Relaxed surfaces of LiPd2Ag3 (P4/mmm)

Miller indices refer to the conventional cell with roughly a = 2.8 Å, c = 11.6 Å. A slab's termination, or an adsorbate's site, needn't be the most stable one. Unless it was free, the lattice is the bulk crystal's, which may come from another functional.

A (001) slab (3 Ag, 1 Li and 2 Pd atoms), relaxed in r2SCAN with the first 2 atoms held:
6
Lattice="2.9036 0 0 0 2.9036 0 0 0 23.3267" pbc="T T F"
Li 0 0 10.646
Pd 1.452 1.452 12.163
Ag 0 0 7.229
Pd 1.452 1.452 9.128
Ag 0 0 14.1
Ag 1.452 1.452 16.092
